Relaxed point defects in LuNbO4 (C2/c)

Each is one defect in a periodic cell, named by the atoms that it adds and removes. Nearby atoms may have rearranged, and its site needn't be the most stable one. Unless it was free, the lattice is the bulk crystal's, which may come from another functional.

Ge in place of one Nb atom (GeLu10Nb9O40, charge -1), loosely relaxed in r2SCAN:
60
Lattice="7.122 5.4167 3.7573 7.122 -5.4167 3.7573 3.2912 5.4167 -7.4855" pbc="T T T"
O 4.061 5.076 -6.396
O 5.749 3.094 -4.95
O 6.142 5.759 -4.834
Nb 4.251 4.185 -4.692
Lu 7.779 4.052 -4.635
O 2.762 3.113 -4.323
O 7.539 2.304 -3.097
O 11.019 7.73 -3.043
O 11.667 4.987 -2.919
Nb 6.058 1.205 -2.784
Lu 9.562 1.38 -2.786
Ge 9.562 6.734 -2.788
O 7.459 4.989 -2.654
O 4.583 2.322 -2.479
O 11.584 2.302 -2.472
O 8.106 7.731 -2.535
O 9.326 3.107 -1.244
O 9.699 5.801 -1.23
O 6.23 0.34 -1.06
Nb 7.856 4.237 -0.953
Lu 7.861 -1.417 -0.932
Lu 4.355 4.023 -0.921
Lu 11.345 4.053 -0.939
Nb 14.875 4.186 -0.883
O 2.48 0.342 -0.785
O 9.44 0.333 -0.786
O 12.981 5.761 -0.738
O 6.404 3.092 -0.571
O 13.377 3.096 -0.627
O 4.128 2.319 0.634
O 11.135 2.312 0.622
O 4.59 -0.338 0.826
O 11.542 -0.349 0.783
O 8.075 5.085 0.789
O 15.061 5.077 0.822
Nb 2.653 1.204 0.939
Nb 9.684 1.177 0.941
Lu 9.65 6.803 0.899
Lu 6.183 1.386 1.014
Lu 13.205 1.387 0.952
O 7.757 -0.334 1.123
O 11.242 5.079 1.086
O 8.23 2.31 1.296
O 9.431 -2.326 2.483
O 5.951 3.114 2.474
O 12.93 3.119 2.484
O 9.908 0.352 2.674
Lu 7.974 4 2.842
Nb 11.477 4.253 2.834
Nb 7.981 -1.18 2.866
O 13.046 0.354 2.994
O 6.129 0.384 3.14
O 6.509 -2.309 3.158
O 10.025 3.12 3.185
O 14.725 2.31 4.374
Nb 13.27 1.177 4.727
Lu 9.751 1.387 4.716
O 11.411 -0.349 4.886
O 11.822 2.312 5.049
O 13.511 0.331 6.455

Ge in place of one Nb atom (GeLu10Nb9O40, charge +1), loosely relaxed in r2SCAN:
60
Lattice="7.122 5.4167 3.7573 7.122 -5.4167 3.7573 3.2912 5.4167 -7.4855" pbc="T T T"
O 3.959 4.961 -6.422
O 5.57 3.008 -5.092
O 6.094 5.68 -4.812
Lu 7.594 3.912 -4.701
Nb 4.176 4.221 -4.666
O 2.74 3.062 -4.393
O 10.818 7.356 -3.362
O 7.468 2.343 -3.107
O 11.794 4.864 -2.864
Nb 6.029 1.161 -2.772
Lu 9.522 1.399 -2.801
O 7.868 5.187 -2.757
O 11.551 2.227 -2.485
O 4.587 2.324 -2.496
Ge 9.22 6.559 -2.537
O 8.022 7.817 -2.514
O 9.309 3.111 -1.256
O 9.795 5.779 -1.073
O 6.243 0.336 -1.039
Lu 7.83 -1.383 -0.893
Lu 4.357 4.02 -0.923
Lu 11.362 4.011 -0.903
Nb 7.865 4.239 -0.938
Nb 14.838 4.213 -0.89
O 9.462 0.325 -0.78
O 6.055 5.713 -0.842
O 2.488 0.328 -0.739
O 13.387 3.037 -0.671
O 13.017 5.706 -0.731
O 6.414 3.09 -0.634
O 4.131 2.32 0.624
O 11.11 2.313 0.631
O 11.543 -0.343 0.821
O 8.094 5.06 0.779
O 15.061 5.1 0.812
O 4.628 -0.317 0.898
Nb 9.649 1.182 0.949
Lu 13.122 1.409 0.94
Lu 6.203 1.464 0.931
Nb 2.669 1.201 0.969
Lu 9.679 6.808 0.973
O 7.753 -0.287 1.15
O 11.287 5.069 1.146
O 8.227 2.364 1.248
O 5.931 3.203 2.414
O 9.454 -2.351 2.48
O 12.893 3.087 2.542
O 9.876 0.34 2.674
Lu 7.958 4.054 2.784
Nb 8.051 -1.172 2.885
Nb 11.456 4.236 2.904
O 6.426 -2.051 3.199
O 9.976 3.12 3.227
O 6.752 0.863 3.29
O 14.738 2.315 4.392
Nb 13.274 1.188 4.673
Lu 9.783 1.288 4.712
O 11.456 -0.314 4.847
O 11.806 2.305 5.029
O 13.558 0.443 6.418

Ge in place of one Nb atom (GeLu10Nb9O40, atomic moments summing to 0.9 μB), relaxed in r2SCAN:
60
Lattice="7.122 5.4167 3.7573 7.122 -5.4167 3.7573 3.2912 5.4167 -7.4855" pbc="T T T"
O 4.064 5.083 -6.401
O 5.732 3.087 -4.965
O 6.136 5.75 -4.833
Nb 4.254 4.206 -4.688
Lu 7.774 4.049 -4.635
O 2.771 3.109 -4.334
O 7.529 2.311 -3.1
O 11.01 7.729 -3.062
O 11.653 4.997 -2.924
Nb 6.055 1.199 -2.782
Lu 9.562 1.383 -2.785
Ge 9.563 6.714 -2.787
O 7.471 4.998 -2.649
O 4.586 2.327 -2.483
O 11.595 2.308 -2.468
O 8.115 7.728 -2.513
O 9.324 3.104 -1.247
O 9.711 5.798 -1.227
O 6.227 0.336 -1.057
Lu 7.86 -1.406 -0.921
Lu 4.354 4.021 -0.923
Lu 11.353 4.048 -0.938
Nb 7.85 4.232 -0.948
Nb 14.873 4.207 -0.885
O 2.482 0.334 -0.79
O 9.456 0.328 -0.779
O 12.992 5.751 -0.742
O 6.401 3.083 -0.568
O 13.394 3.089 -0.607
O 4.123 2.325 0.637
O 11.133 2.32 0.624
O 4.579 -0.334 0.824
O 11.55 -0.34 0.789
O 8.074 5.092 0.785
O 15.06 5.084 0.829
Nb 2.654 1.196 0.935
Nb 9.681 1.185 0.945
Lu 9.654 6.802 0.901
Lu 6.176 1.384 1.011
Lu 13.199 1.382 0.958
O 7.759 -0.324 1.126
O 11.254 5.085 1.085
O 8.224 2.321 1.291
O 9.43 -2.334 2.479
O 5.939 3.106 2.489
O 12.933 3.113 2.488
O 9.903 0.343 2.67
Lu 7.974 4.009 2.834
Nb 11.477 4.247 2.833
Nb 7.982 -1.183 2.86
O 13.05 0.345 3
O 6.124 0.376 3.141
O 6.511 -2.318 3.154
O 10.024 3.11 3.176
O 14.728 2.32 4.374
Nb 13.272 1.184 4.726
Lu 9.757 1.382 4.711
O 11.407 -0.341 4.88
O 11.82 2.319 5.046
O 13.499 0.325 6.45
